Relaxed structures from a DFT study of an adlayer of SiH3 on Si/Ti-terminated C54-TiSi2(131) (axes a < b < c)

They can include metastable forms and reference structures, such as a clean host or a free molecule. Learned potentials proposed many of the starting structures, and made any amorphous part.

A slab (H18Si54Ti24), relaxed in rev-vdW-DF2 with the first 36 atoms held:
96
Lattice="11.2998 0 0 -0.3276 9.7828 0 0 0 25" pbc="T T F"
Ti 2.534 0.134 6.02
Si -0.004 1.211 6
Si 8.731 2.317 6.04
Ti 6.192 3.394 6.02
Si 3.653 4.472 6
Si 1.088 5.578 6.04
Ti 9.849 6.655 6.02
Si 7.311 7.733 6
Si 4.746 8.839 6.04
Si 6.667 0.95 6.575
Si 4.103 2.057 6.615
Ti 1.564 3.134 6.596
Si 10.325 4.211 6.575
Si 7.76 5.317 6.615
Ti 5.221 6.395 6.596
Si 2.682 7.472 6.575
Si 0.117 8.578 6.615
Ti 8.879 9.656 6.596
Si 4.083 0.167 8.302
Si 1.518 1.274 8.342
Ti 10.279 2.351 8.322
Si 7.74 3.428 8.302
Si 5.175 4.535 8.342
Ti 2.636 5.612 8.322
Si 0.098 6.689 8.302
Si 8.832 7.796 8.342
Ti 6.294 8.873 8.322
Si 8.189 1.013 8.918
Ti 5.651 2.09 8.898
Si 3.112 3.168 8.878
Si 0.547 4.274 8.918
Ti 9.308 5.351 8.898
Si 6.769 6.428 8.878
Si 4.204 7.535 8.918
Ti 1.666 8.612 8.898
Si 10.427 9.69 8.878
Si 5.607 0.205 10.618
Si 0.502 2.408 10.61
Si 4.175 5.654 10.617
Si 1.614 6.721 10.619
Si 7.831 8.915 10.601
Ti 3.042 1.332 10.663
Si 9.259 3.488 10.661
Ti 6.712 4.604 10.702
Ti 10.36 7.856 10.67
Si 7.205 2.124 11.14
Si 3.216 8.645 11.142
Si 0.955 0.004 11.168
Si 4.629 3.248 11.194
Si 10.846 5.384 11.171
Si 8.299 6.502 11.216
Ti 9.728 1.047 11.286
Ti 2.095 4.297 11.273
Ti 5.75 7.561 11.264
Si 4.691 1.251 12.694
Si 0.733 7.811 12.679
Ti 7.08 0.234 12.921
Ti 3.102 6.768 12.931
Si 1.925 2.449 13.003
Ti 10.737 3.513 12.962
Si 8.286 4.582 12.954
Si 5.63 5.694 12.983
Si 9.204 8.96 12.994
Si -0.022 1.028 13.447
Si 8.531 2.214 13.373
Si 0.931 5.458 13.375
Si 4.59 8.703 13.369
Ti 6.089 3.216 13.508
Si 3.653 4.304 13.463
Si 7.287 7.502 13.51
Ti 2.52 0.022 13.585
Ti 9.893 6.595 13.61
Si 3.867 2.22 14.802
Si -0.123 8.764 14.799
H 6.99 0.477 14.898
H 10.686 3.747 14.939
H 3.015 7.051 14.905
H 3.566 0.605 15.12
H 10.98 7.135 15.095
H 5.449 2.517 15.238
Si 8.074 5.169 15.246
H 1.449 8.958 15.204
Si 10.785 2.258 15.398
Si 3.112 5.571 15.393
H 9.292 6.188 15.396
Si 6.742 8.781 15.401
H 6.997 5.852 16.026
H 3.29 2.701 16.103
H 8.606 4.063 16.11
H 10.607 9.21 16.117
H 9.585 1.918 16.22
H 1.894 5.297 16.219
H 5.516 8.547 16.229
H 0.7 2.244 16.275
H 4.313 5.571 16.291
H 7.932 8.806 16.313

A slab (H21Si55Ti24), relaxed in rev-vdW-DF2 with the first 36 atoms held:
100
Lattice="11.2998 0 0 -0.3276 9.7828 0 0 0 25" pbc="T T F"
Ti 2.534 0.134 6.02
Si -0.004 1.211 6
Si 8.731 2.317 6.04
Ti 6.192 3.394 6.02
Si 3.653 4.472 6
Si 1.088 5.578 6.04
Ti 9.849 6.655 6.02
Si 7.311 7.733 6
Si 4.746 8.839 6.04
Si 6.667 0.95 6.575
Si 4.103 2.057 6.615
Ti 1.564 3.134 6.596
Si 10.325 4.211 6.575
Si 7.76 5.317 6.615
Ti 5.221 6.395 6.596
Si 2.682 7.472 6.575
Si 0.117 8.578 6.615
Ti 8.879 9.656 6.596
Si 4.083 0.167 8.302
Si 1.518 1.274 8.342
Ti 10.279 2.351 8.322
Si 7.74 3.428 8.302
Si 5.175 4.535 8.342
Ti 2.636 5.612 8.322
Si 0.098 6.689 8.302
Si 8.832 7.796 8.342
Ti 6.294 8.873 8.322
Si 8.189 1.013 8.918
Ti 5.651 2.09 8.898
Si 3.112 3.168 8.878
Si 0.547 4.274 8.918
Ti 9.308 5.351 8.898
Si 6.769 6.428 8.878
Si 4.204 7.535 8.918
Ti 1.666 8.612 8.898
Si 10.427 9.69 8.878
Si 5.59 0.216 10.624
Si 0.51 2.392 10.597
Si 9.254 3.474 10.604
Si 4.152 5.67 10.605
Si 1.614 6.739 10.617
Si 7.818 8.914 10.594
Ti 3.043 1.324 10.661
Ti 6.695 4.597 10.674
Ti 10.357 7.83 10.673
Si 7.155 2.137 11.159
Si 10.832 5.377 11.177
Si 8.265 6.51 11.212
Si 3.18 8.654 11.172
Si 0.613 9.771 11.239
Ti 9.701 1.061 11.291
Si 4.573 3.289 11.253
Ti 2.054 4.325 11.335
Ti 5.733 7.576 11.33
Si 4.688 1.283 12.717
Si 8.367 4.465 12.701
Si 0.733 7.702 12.736
Ti 7.093 0.279 12.918
Ti 10.784 3.504 12.902
Ti 3.143 6.789 12.901
Si 9.224 8.952 12.935
Si 1.922 2.457 12.981
Si 5.599 5.712 13.01
Si 0.005 1.021 13.333
Si 3.646 4.337 13.418
Si 7.31 7.581 13.543
Si 4.647 8.749 13.465
Ti 2.482 0.052 13.581
Si 8.635 2.147 13.568
Ti 6.15 3.298 13.622
Ti 9.811 6.55 13.572
Si 1.005 5.41 13.722
H 6.933 0.617 14.848
Si 3.761 2.28 14.81
H 11.007 3.619 14.824
Si 7.52 5.451 14.807
H 2.915 6.754 14.819
Si -0.206 8.793 14.765
H 3.426 0.678 15.138
H 9.133 5.628 15.143
H 10.657 7.202 15.132
H 5.339 2.432 15.227
H 7.121 3.851 15.159
H 1.387 8.97 15.159
Si 9.951 2.644 15.439
Si 4.142 7.512 15.396
Si 7.036 8.999 15.417
H 3.185 2.746 16.113
Si 1.382 5.382 16.092
H 4.96 6.449 16.057
H 8.351 9.2 16.11
H 10.599 9.267 16.095
H 10.745 1.656 16.225
H 7.072 5.925 16.157
H 9.224 3.523 16.411
H 3.522 8.362 16.45
H 2.745 4.928 16.512
H 6.018 8.784 16.495
H 1.231 6.782 16.601
H 0.372 4.537 16.809

A slab (H21Si55Ti24), relaxed in rev-vdW-DF2 with the first 36 atoms held:
100
Lattice="11.2998 0 0 -0.3276 9.7828 0 0 0 25" pbc="T T F"
Ti 2.534 0.134 6.02
Si -0.004 1.211 6
Si 8.731 2.317 6.04
Ti 6.192 3.394 6.02
Si 3.653 4.472 6
Si 1.088 5.578 6.04
Ti 9.849 6.655 6.02
Si 7.311 7.733 6
Si 4.746 8.839 6.04
Si 6.667 0.95 6.575
Si 4.103 2.057 6.615
Ti 1.564 3.134 6.596
Si 10.325 4.211 6.575
Si 7.76 5.317 6.615
Ti 5.221 6.395 6.596
Si 2.682 7.472 6.575
Si 0.117 8.578 6.615
Ti 8.879 9.656 6.596
Si 4.083 0.167 8.302
Si 1.518 1.274 8.342
Ti 10.279 2.351 8.322
Si 7.74 3.428 8.302
Si 5.175 4.535 8.342
Ti 2.636 5.612 8.322
Si 0.098 6.689 8.302
Si 8.832 7.796 8.342
Ti 6.294 8.873 8.322
Si 8.189 1.013 8.918
Ti 5.651 2.09 8.898
Si 3.112 3.168 8.878
Si 0.547 4.274 8.918
Ti 9.308 5.351 8.898
Si 6.769 6.428 8.878
Si 4.204 7.535 8.918
Ti 1.666 8.612 8.898
Si 10.427 9.69 8.878
Si 5.592 0.218 10.636
Si 0.521 2.392 10.597
Si 9.258 3.467 10.61
Si 4.151 5.671 10.609
Si 1.612 6.737 10.624
Si 7.808 8.924 10.594
Ti 3.047 1.322 10.679
Ti 6.693 4.604 10.662
Ti 10.358 7.845 10.677
Si 7.179 2.14 11.145
Si 10.833 5.386 11.17
Si 8.261 6.528 11.18
Si 3.199 8.642 11.169
Si 0.638 9.755 11.198
Ti 9.736 1.035 11.253
Si 4.577 3.29 11.261
Ti 2.051 4.32 11.34
Ti 5.733 7.576 11.331
Si 4.697 1.284 12.729
Si 8.351 4.545 12.675
Si 0.738 7.699 12.73
Ti 7.1 0.265 12.937
Ti 10.739 3.515 12.904
Ti 3.142 6.784 12.915
Si 9.238 8.952 12.939
Si 1.896 2.434 12.978
Si 5.594 5.709 13.018
Si 8.57 2.216 13.345
Si 11.252 1.022 13.437
Si 3.639 4.326 13.429
Si 7.317 7.565 13.528
Si 4.649 8.748 13.479
Ti 2.498 0.043 13.57
Ti 6.174 3.3 13.623
Ti 9.816 6.546 13.579
Si 1.007 5.396 13.722
Si 3.773 2.279 14.817
H 10.547 3.77 14.834
Si 7.54 5.435 14.825
H 2.924 6.718 14.835
Si -0.18 8.746 14.779
H 7.069 0.61 14.88
H 3.424 0.674 15.137
H 10.686 7.162 15.143
H 5.351 2.429 15.229
H 7.233 3.823 15.156
H 9.135 5.603 15.165
H 1.415 8.955 15.154
Si 10.687 2.295 15.341
Si 4.143 7.492 15.403
Si 7.06 8.961 15.425
H 3.211 2.745 16.124
Si 1.263 5.421 16.105
H 4.958 6.428 16.069
H 8.385 9.068 16.118
H 10.632 9.236 16.112
H 9.477 2.042 16.187
H 0.597 2.282 16.228
H 7.056 5.921 16.158
H 3.537 8.354 16.456
H 6.038 8.775 16.503
H 2.515 4.778 16.617
H 1.311 6.848 16.555
H 0.082 4.798 16.785

A slab (H21Si55Ti24), relaxed in rev-vdW-DF2 with the first 36 atoms held:
100
Lattice="11.2998 0 0 -0.3276 9.7828 0 0 0 25" pbc="T T F"
Ti 2.534 0.134 6.02
Si -0.004 1.211 6
Si 8.731 2.317 6.04
Ti 6.192 3.394 6.02
Si 3.653 4.472 6
Si 1.088 5.578 6.04
Ti 9.849 6.655 6.02
Si 7.311 7.733 6
Si 4.746 8.839 6.04
Si 6.667 0.95 6.575
Si 4.103 2.057 6.615
Ti 1.564 3.134 6.596
Si 10.325 4.211 6.575
Si 7.76 5.317 6.615
Ti 5.221 6.395 6.596
Si 2.682 7.472 6.575
Si 0.117 8.578 6.615
Ti 8.879 9.656 6.596
Si 4.083 0.167 8.302
Si 1.518 1.274 8.342
Ti 10.279 2.351 8.322
Si 7.74 3.428 8.302
Si 5.175 4.535 8.342
Ti 2.636 5.612 8.322
Si 0.098 6.689 8.302
Si 8.832 7.796 8.342
Ti 6.294 8.873 8.322
Si 8.189 1.013 8.918
Ti 5.651 2.09 8.898
Si 3.112 3.168 8.878
Si 0.547 4.274 8.918
Ti 9.308 5.351 8.898
Si 6.769 6.428 8.878
Si 4.204 7.535 8.918
Ti 1.666 8.612 8.898
Si 10.427 9.69 8.878
Si 5.602 0.211 10.617
Si 0.524 2.394 10.591
Si 9.255 3.49 10.635
Si 4.165 5.662 10.604
Si 1.629 6.727 10.605
Si 7.823 8.914 10.581
Ti 3.043 1.316 10.662
Ti 6.7 4.598 10.68
Ti 10.356 7.837 10.691
Si 7.185 2.142 11.134
Si 10.839 5.376 11.166
Si 8.273 6.502 11.218
Si 3.206 8.645 11.162
Si 0.64 9.757 11.197
Ti 9.731 1.059 11.253
Si 4.577 3.282 11.271
Ti 2.062 4.321 11.325
Ti 5.738 7.581 11.301
Si 4.689 1.245 12.699
Si 0.783 7.717 12.734
Ti 7.114 0.253 12.905
Ti 10.749 3.517 12.912
Ti 3.176 6.784 12.891
Si 9.217 8.965 12.905
Si 1.894 2.432 12.959
Si 8.339 4.638 12.992
Si 5.655 5.71 12.985
Si 8.538 2.258 13.309
Si -0.033 1.001 13.413
Si 3.668 4.329 13.405
Ti 2.518 0.045 13.547
Ti 9.914 6.637 13.468
Si 7.341 7.51 13.524
Si 4.692 8.731 13.473
Ti 6.08 3.253 13.63
Si 1.035 5.412 13.68
H 7.169 0.563 14.837
Si 3.703 2.218 14.781
H 10.586 3.728 14.847
H 2.998 6.662 14.818
Si -0.215 8.691 14.759
H 5.297 2.252 15.143
H 1.402 8.914 15.088
H 3.363 0.637 15.151
H 10.45 7.138 15.195
Si 10.767 2.249 15.33
Si 7.705 4.76 15.279
H 6.388 3.871 15.405
Si 4.2 7.463 15.385
Si 7.123 8.902 15.393
H 7.277 5.965 16.044
H 5.047 6.409 16.029
H 3.208 2.746 16.092
Si 1.243 5.46 16.062
H 8.454 9.026 16.071
H 10.668 9.22 16.1
H 9.582 1.906 16.172
H 0.691 2.265 16.195
H 8.638 3.987 16.159
H 3.585 8.305 16.45
H 1.301 6.893 16.493
H 6.109 8.772 16.489
H 2.477 4.802 16.603
H 0.043 4.858 16.728

A slab (H21Si55Ti24), relaxed in rev-vdW-DF2 with the first 36 atoms held:
100
Lattice="11.2998 0 0 -0.3276 9.7828 0 0 0 25" pbc="T T F"
Ti 2.534 0.134 6.02
Si -0.004 1.211 6
Si 8.731 2.317 6.04
Ti 6.192 3.394 6.02
Si 3.653 4.472 6
Si 1.088 5.578 6.04
Ti 9.849 6.655 6.02
Si 7.311 7.733 6
Si 4.746 8.839 6.04
Si 6.667 0.95 6.575
Si 4.103 2.057 6.615
Ti 1.564 3.134 6.596
Si 10.325 4.211 6.575
Si 7.76 5.317 6.615
Ti 5.221 6.395 6.596
Si 2.682 7.472 6.575
Si 0.117 8.578 6.615
Ti 8.879 9.656 6.596
Si 4.083 0.167 8.302
Si 1.518 1.274 8.342
Ti 10.279 2.351 8.322
Si 7.74 3.428 8.302
Si 5.175 4.535 8.342
Ti 2.636 5.612 8.322
Si 0.098 6.689 8.302
Si 8.832 7.796 8.342
Ti 6.294 8.873 8.322
Si 8.189 1.013 8.918
Ti 5.651 2.09 8.898
Si 3.112 3.168 8.878
Si 0.547 4.274 8.918
Ti 9.308 5.351 8.898
Si 6.769 6.428 8.878
Si 4.204 7.535 8.918
Ti 1.666 8.612 8.898
Si 10.427 9.69 8.878
Si 5.603 0.213 10.618
Si 0.521 2.396 10.602
Si 9.26 3.484 10.633
Si 4.161 5.663 10.61
Si 1.617 6.729 10.61
Si 7.825 8.912 10.587
Ti 3.045 1.318 10.669
Ti 6.706 4.611 10.686
Ti 10.364 7.841 10.675
Si 7.181 2.14 11.129
Si 10.825 5.379 11.185
Si 8.288 6.509 11.218
Si 3.201 8.639 11.154
Si 0.637 9.759 11.187
Ti 9.73 1.049 11.254
Si 4.595 3.276 11.258
Ti 2.057 4.319 11.325
Ti 5.736 7.58 11.302
Si 4.697 1.258 12.718
Si 0.765 7.715 12.705
Ti 7.11 0.254 12.908
Ti 10.744 3.518 12.921
Si 8.281 4.594 12.938
Ti 3.158 6.785 12.899
Si 9.219 8.954 12.936
Si 1.915 2.446 12.991
Si 5.65 5.706 12.981
Si 8.544 2.237 13.326
Si -0.035 1.022 13.395
Si 3.669 4.333 13.389
Ti 2.501 0.032 13.547
Ti 6.08 3.231 13.53
Si 7.319 7.513 13.534
Si 4.673 8.732 13.461
Ti 9.877 6.596 13.581
Si 1.029 5.394 13.706
H 7.123 0.581 14.84
Si 3.838 2.295 14.792
H 2.997 6.661 14.824
Si -0.128 8.798 14.756
H 10.598 3.73 14.85
H 3.472 0.685 15.087
H 10.845 7.184 15.073
H 1.462 8.98 15.146
H 5.429 2.558 15.248
Si 8.115 5.14 15.243
Si 10.75 2.245 15.331
H 9.352 6.139 15.37
Si 4.193 7.473 15.385
Si 7.072 8.922 15.399
H 7.056 5.835 16.033
H 5.044 6.424 16.031
H 3.274 2.736 16.106
H 8.645 4.03 16.101
Si 1.308 5.406 16.087
H 8.402 9.02 16.085
H 10.67 9.228 16.105
H 9.561 1.914 16.172
H 0.676 2.241 16.194
H 3.575 8.32 16.443
H 1.353 6.831 16.543
H 6.052 8.805 16.491
H 2.562 4.761 16.591
H 0.133 4.777 16.773

A slab (H24Si56Ti24), relaxed in rev-vdW-DF2 with the first 36 atoms held:
104
Lattice="11.2998 0 0 -0.3276 9.7828 0 0 0 25" pbc="T T F"
Ti 2.534 0.134 6.02
Si -0.004 1.211 6
Si 8.731 2.317 6.04
Ti 6.192 3.394 6.02
Si 3.653 4.472 6
Si 1.088 5.578 6.04
Ti 9.849 6.655 6.02
Si 7.311 7.733 6
Si 4.746 8.839 6.04
Si 6.667 0.95 6.575
Si 4.103 2.057 6.615
Ti 1.564 3.134 6.596
Si 10.325 4.211 6.575
Si 7.76 5.317 6.615
Ti 5.221 6.395 6.596
Si 2.682 7.472 6.575
Si 0.117 8.578 6.615
Ti 8.879 9.656 6.596
Si 4.083 0.167 8.302
Si 1.518 1.274 8.342
Ti 10.279 2.351 8.322
Si 7.74 3.428 8.302
Si 5.175 4.535 8.342
Ti 2.636 5.612 8.322
Si 0.098 6.689 8.302
Si 8.832 7.796 8.342
Ti 6.294 8.873 8.322
Si 8.189 1.013 8.918
Ti 5.651 2.09 8.898
Si 3.112 3.168 8.878
Si 0.547 4.274 8.918
Ti 9.308 5.351 8.898
Si 6.769 6.428 8.878
Si 4.204 7.535 8.918
Ti 1.666 8.612 8.898
Si 10.427 9.69 8.878
Si 5.612 0.195 10.586
Si 0.515 2.401 10.598
Si 4.169 5.671 10.606
Si 1.631 6.744 10.637
Si 7.855 8.881 10.602
Ti 3.038 1.327 10.665
Si 9.239 3.52 10.68
Ti 6.699 4.605 10.654
Ti 10.38 7.84 10.701
Si 7.176 2.138 11.088
Ti 9.726 1.057 11.234
Si 4.581 3.286 11.246
Si 10.848 5.373 11.172
Si 3.196 8.649 11.16
Si 0.65 9.756 11.226
Ti 2.064 4.322 11.307
Si 8.301 6.462 11.268
Ti 5.747 7.578 11.299
Si 4.729 1.233 12.67
Ti 7.13 0.26 12.863
Ti 10.759 3.533 12.93
Ti 3.187 6.809 12.895
Si 0.746 7.766 12.874
Si 9.276 8.944 12.911
Si 1.871 2.457 12.997
Si 5.728 5.723 13.028
Si 8.254 4.652 13.133
Si 8.527 2.288 13.226
Si 11.249 0.98 13.435
Si 3.697 4.363 13.367
Si 4.718 8.738 13.448
Ti 2.546 0.089 13.54
Ti 6.093 3.229 13.47
Ti 9.87 6.534 13.452
Si 7.392 7.511 13.633
Si 1.082 5.393 13.674
Si 3.782 2.256 14.658
H 7.125 0.669 14.752
H 2.995 6.728 14.8
H 10.575 3.641 14.91
H 3.561 0.621 15.005
H 5.662 2.622 15.144
Si 0.437 8.471 15.13
H 10.303 6.625 15.231
Si 10.477 2.13 15.319
H 1.584 9.591 15.285
Si 4.181 7.537 15.377
Si 7.111 9.047 15.391
H 9.092 1.919 15.845
Si 6.554 4.03 15.843
Si 8.867 5.985 15.772
H 7.253 5.508 15.856
Si 1.506 4.88 15.994
H 5.079 6.544 16.033
H 1.111 7.438 15.986
H 10.665 9.087 15.969
H 8.444 9.269 16.038
H 3.612 2.599 16.102
H 1.659 3.416 16.206
H 3.55 8.379 16.432
H 0.118 1.99 16.469
H 9.397 4.777 16.478
H 6.097 8.957 16.491
H 2.717 5.513 16.611
H 7.491 3.275 16.735
H 5.394 4.403 16.72
H 0.311 5.284 16.796
H 8.662 7 16.862

A slab (H24Si56Ti24), relaxed in rev-vdW-DF2 with the first 36 atoms held:
104
Lattice="11.2998 0 0 -0.3276 9.7828 0 0 0 25" pbc="T T F"
Ti 2.534 0.134 6.02
Si -0.004 1.211 6
Si 8.731 2.317 6.04
Ti 6.192 3.394 6.02
Si 3.653 4.472 6
Si 1.088 5.578 6.04
Ti 9.849 6.655 6.02
Si 7.311 7.733 6
Si 4.746 8.839 6.04
Si 6.667 0.95 6.575
Si 4.103 2.057 6.615
Ti 1.564 3.134 6.596
Si 10.325 4.211 6.575
Si 7.76 5.317 6.615
Ti 5.221 6.395 6.596
Si 2.682 7.472 6.575
Si 0.117 8.578 6.615
Ti 8.879 9.656 6.596
Si 4.083 0.167 8.302
Si 1.518 1.274 8.342
Ti 10.279 2.351 8.322
Si 7.74 3.428 8.302
Si 5.175 4.535 8.342
Ti 2.636 5.612 8.322
Si 0.098 6.689 8.302
Si 8.832 7.796 8.342
Ti 6.294 8.873 8.322
Si 8.189 1.013 8.918
Ti 5.651 2.09 8.898
Si 3.112 3.168 8.878
Si 0.547 4.274 8.918
Ti 9.308 5.351 8.898
Si 6.769 6.428 8.878
Si 4.204 7.535 8.918
Ti 1.666 8.612 8.898
Si 10.427 9.69 8.878
Si 5.612 0.202 10.607
Si 0.513 2.398 10.599
Ti 6.698 4.607 10.649
Si 4.168 5.657 10.602
Si 1.629 6.717 10.594
Si 7.838 8.896 10.583
Ti 3.045 1.316 10.662
Si 9.226 3.512 10.694
Ti 10.366 7.832 10.664
Si 7.168 2.154 11.142
Si 3.206 8.637 11.147
Si 4.59 3.272 11.247
Si 10.823 5.365 11.2
Si 8.302 6.466 11.226
Si 0.636 9.757 11.18
Ti 9.73 1.057 11.261
Ti 2.067 4.309 11.316
Ti 5.739 7.566 11.296
Si 4.698 1.222 12.7
Si 0.788 7.705 12.662
Ti 7.128 0.274 12.887
Ti 3.179 6.783 12.885
Si 9.23 8.946 12.886
Si 1.896 2.431 12.977
Ti 10.753 3.514 12.97
Si 5.709 5.688 12.998
Si 8.198 4.731 13.121
Si 8.521 2.327 13.322
Si 11.265 0.986 13.405
Si 3.69 4.326 13.376
Ti 2.514 0.009 13.519
Si 7.307 7.533 13.522
Si 4.698 8.724 13.453
Ti 6.068 3.198 13.561
Ti 9.912 6.635 13.595
Si 1.071 5.369 13.711
Si 3.713 2.211 14.715
Si -0.094 8.701 14.746
H 7.11 0.607 14.783
H 3.039 6.668 14.808
H 10.65 3.687 14.928
H 11.054 7.005 15.023
H 8.982 7.215 15.021
H 3.385 0.611 15.093
H 1.487 8.896 15.104
H 5.486 2.477 15.187
Si 10.793 2.187 15.353
Si 4.235 7.474 15.381
Si 7.027 8.963 15.386
Si 8.811 5.72 15.754
Si 7.026 3.327 15.944
H 8.507 4.04 16.03
H 5.105 6.431 16.009
H 3.356 2.663 16.096
Si 1.519 5.302 16.073
H 7.396 6.074 16.1
H 8.35 9.1 16.082
H 10.686 9.108 16.095
H 9.622 1.831 16.205
H 0.732 2.132 16.194
H 3.599 8.303 16.443
H 2.876 4.795 16.458
H 5.997 8.91 16.473
H 1.435 6.705 16.589
H 7.42 2.074 16.681
H 0.489 4.51 16.816
H 6.29 4.151 16.959
H 9.588 5.83 17.04

A slab (H24Si56Ti24), relaxed in rev-vdW-DF2 with the first 36 atoms held:
104
Lattice="11.2998 0 0 -0.3276 9.7828 0 0 0 25" pbc="T T F"
Ti 2.534 0.134 6.02
Si -0.004 1.211 6
Si 8.731 2.317 6.04
Ti 6.192 3.394 6.02
Si 3.653 4.472 6
Si 1.088 5.578 6.04
Ti 9.849 6.655 6.02
Si 7.311 7.733 6
Si 4.746 8.839 6.04
Si 6.667 0.95 6.575
Si 4.103 2.057 6.615
Ti 1.564 3.134 6.596
Si 10.325 4.211 6.575
Si 7.76 5.317 6.615
Ti 5.221 6.395 6.596
Si 2.682 7.472 6.575
Si 0.117 8.578 6.615
Ti 8.879 9.656 6.596
Si 4.083 0.167 8.302
Si 1.518 1.274 8.342
Ti 10.279 2.351 8.322
Si 7.74 3.428 8.302
Si 5.175 4.535 8.342
Ti 2.636 5.612 8.322
Si 0.098 6.689 8.302
Si 8.832 7.796 8.342
Ti 6.294 8.873 8.322
Si 8.189 1.013 8.918
Ti 5.651 2.09 8.898
Si 3.112 3.168 8.878
Si 0.547 4.274 8.918
Ti 9.308 5.351 8.898
Si 6.769 6.428 8.878
Si 4.204 7.535 8.918
Ti 1.666 8.612 8.898
Si 10.427 9.69 8.878
Si 5.612 0.202 10.607
Si 0.513 2.398 10.599
Ti 6.698 4.606 10.648
Si 4.168 5.657 10.602
Si 1.63 6.717 10.594
Si 7.838 8.896 10.583
Ti 3.044 1.316 10.661
Si 9.226 3.512 10.695
Ti 10.366 7.832 10.664
Si 7.166 2.152 11.139
Si 3.206 8.637 11.147
Si 4.589 3.272 11.246
Si 10.823 5.365 11.198
Si 8.301 6.465 11.227
Si 0.635 9.757 11.181
Ti 9.729 1.056 11.262
Ti 2.067 4.308 11.318
Ti 5.738 7.566 11.296
Si 4.698 1.222 12.7
Si 0.788 7.704 12.662
Ti 7.129 0.275 12.886
Ti 3.179 6.785 12.886
Si 9.229 8.945 12.885
Si 1.895 2.431 12.978
Ti 10.752 3.515 12.968
Si 5.708 5.687 12.996
Si 8.197 4.733 13.123
Si 8.52 2.329 13.315
Si 11.263 0.987 13.408
Si 3.69 4.327 13.376
Ti 2.514 0.009 13.52
Si 7.305 7.533 13.521
Si 4.7 8.726 13.453
Ti 6.067 3.199 13.563
Ti 9.914 6.635 13.598
Si 1.07 5.367 13.711
Si 3.712 2.211 14.715
Si -0.092 8.703 14.745
H 7.135 0.611 14.781
H 3.034 6.674 14.809
H 10.645 3.69 14.928
H 11.057 7.006 15.024
H 8.994 7.221 15.025
H 3.389 0.612 15.093
H 1.489 8.897 15.103
H 5.476 2.479 15.187
Si 10.783 2.19 15.353
Si 4.232 7.477 15.381
Si 7.025 8.963 15.386
Si 8.812 5.726 15.758
Si 7.017 3.337 15.95
H 8.498 4.049 16.041
H 5.102 6.433 16.01
H 3.347 2.664 16.094
Si 1.518 5.297 16.072
H 7.4 6.085 16.109
H 8.347 9.086 16.087
H 10.688 9.108 16.095
H 9.61 1.835 16.202
H 0.721 2.129 16.196
H 3.599 8.309 16.442
H 2.877 4.798 16.454
H 5.993 8.924 16.472
H 1.43 6.701 16.587
H 7.406 2.086 16.692
H 0.493 4.505 16.82
H 6.274 4.166 16.957
H 9.59 5.835 17.043

A slab (H24Si56Ti24), relaxed in rev-vdW-DF2 with the first 36 atoms held:
104
Lattice="11.2998 0 0 -0.3276 9.7828 0 0 0 25" pbc="T T F"
Ti 2.534 0.134 6.02
Si -0.004 1.211 6
Si 8.731 2.317 6.04
Ti 6.192 3.394 6.02
Si 3.653 4.472 6
Si 1.088 5.578 6.04
Ti 9.849 6.655 6.02
Si 7.311 7.733 6
Si 4.746 8.839 6.04
Si 6.667 0.95 6.575
Si 4.103 2.057 6.615
Ti 1.564 3.134 6.596
Si 10.325 4.211 6.575
Si 7.76 5.317 6.615
Ti 5.221 6.395 6.596
Si 2.682 7.472 6.575
Si 0.117 8.578 6.615
Ti 8.879 9.656 6.596
Si 4.083 0.167 8.302
Si 1.518 1.274 8.342
Ti 10.279 2.351 8.322
Si 7.74 3.428 8.302
Si 5.175 4.535 8.342
Ti 2.636 5.612 8.322
Si 0.098 6.689 8.302
Si 8.832 7.796 8.342
Ti 6.294 8.873 8.322
Si 8.189 1.013 8.918
Ti 5.651 2.09 8.898
Si 3.112 3.168 8.878
Si 0.547 4.274 8.918
Ti 9.308 5.351 8.898
Si 6.769 6.428 8.878
Si 4.204 7.535 8.918
Ti 1.666 8.612 8.898
Si 10.427 9.69 8.878
Si 5.602 0.207 10.613
Si 0.516 2.406 10.59
Si 4.177 5.659 10.601
Si 1.643 6.733 10.598
Si 7.836 8.899 10.587
Ti 3.042 1.318 10.67
Si 9.224 3.526 10.697
Ti 6.695 4.603 10.666
Ti 10.37 7.845 10.708
Si 7.153 2.142 11.11
Si 10.834 5.376 11.166
Si 8.303 6.464 11.215
Si 3.202 8.644 11.157
Si 0.641 9.769 11.19
Ti 9.73 1.057 11.251
Si 4.582 3.275 11.275
Ti 2.058 4.331 11.313
Ti 5.748 7.576 11.318
Si 4.733 1.245 12.748
Si 0.799 7.691 12.774
Ti 7.142 0.275 12.886
Ti 3.198 6.797 12.885
Si 9.232 8.951 12.907
Si 1.901 2.482 13.004
Ti 10.738 3.558 12.95
Si 5.72 5.693 12.987
Si 8.219 4.724 13.119
Si 8.509 2.34 13.227
Si 11.24 1.052 13.419
Si 3.697 4.353 13.365
Ti 9.897 6.593 13.437
Ti 2.518 0.047 13.511
Ti 6.078 3.236 13.535
Si 4.707 8.745 13.469
Si 7.372 7.495 13.551
Si 1.049 5.423 13.689
Si 3.672 2.252 14.702
Si -0.026 8.868 14.684
H 7.215 0.624 14.789
H 3.096 6.661 14.823
H 10.508 3.8 14.876
H 3.351 0.643 15.076
H 1.552 9.123 15.129
Si 10.596 2.3 15.326
H 6.908 3.475 15.262
H 9.908 6.488 15.419
Si 4.263 7.511 15.391
Si 7.145 8.952 15.362
Si 1.426 5.474 16.039
H 5.163 6.48 16.004
H 8.483 9.095 16.037
H 9.327 1.989 16.06
H 3.303 2.668 16.099
H 10.797 8.918 16.108
H 7.534 6.118 16.233
H 0.424 2.265 16.312
H 2.763 4.997 16.517
Si 8.984 5.962 16.516
H 1.278 6.903 16.473
H 3.621 8.309 16.476
H 6.15 8.876 16.484
Si 6.199 3.097 16.599
H 5.825 1.667 16.775
H 9.329 4.546 16.786
H 0.388 4.71 16.802
H 5.113 4.047 16.95
H 7.373 3.36 17.485
H 9.384 6.825 17.666
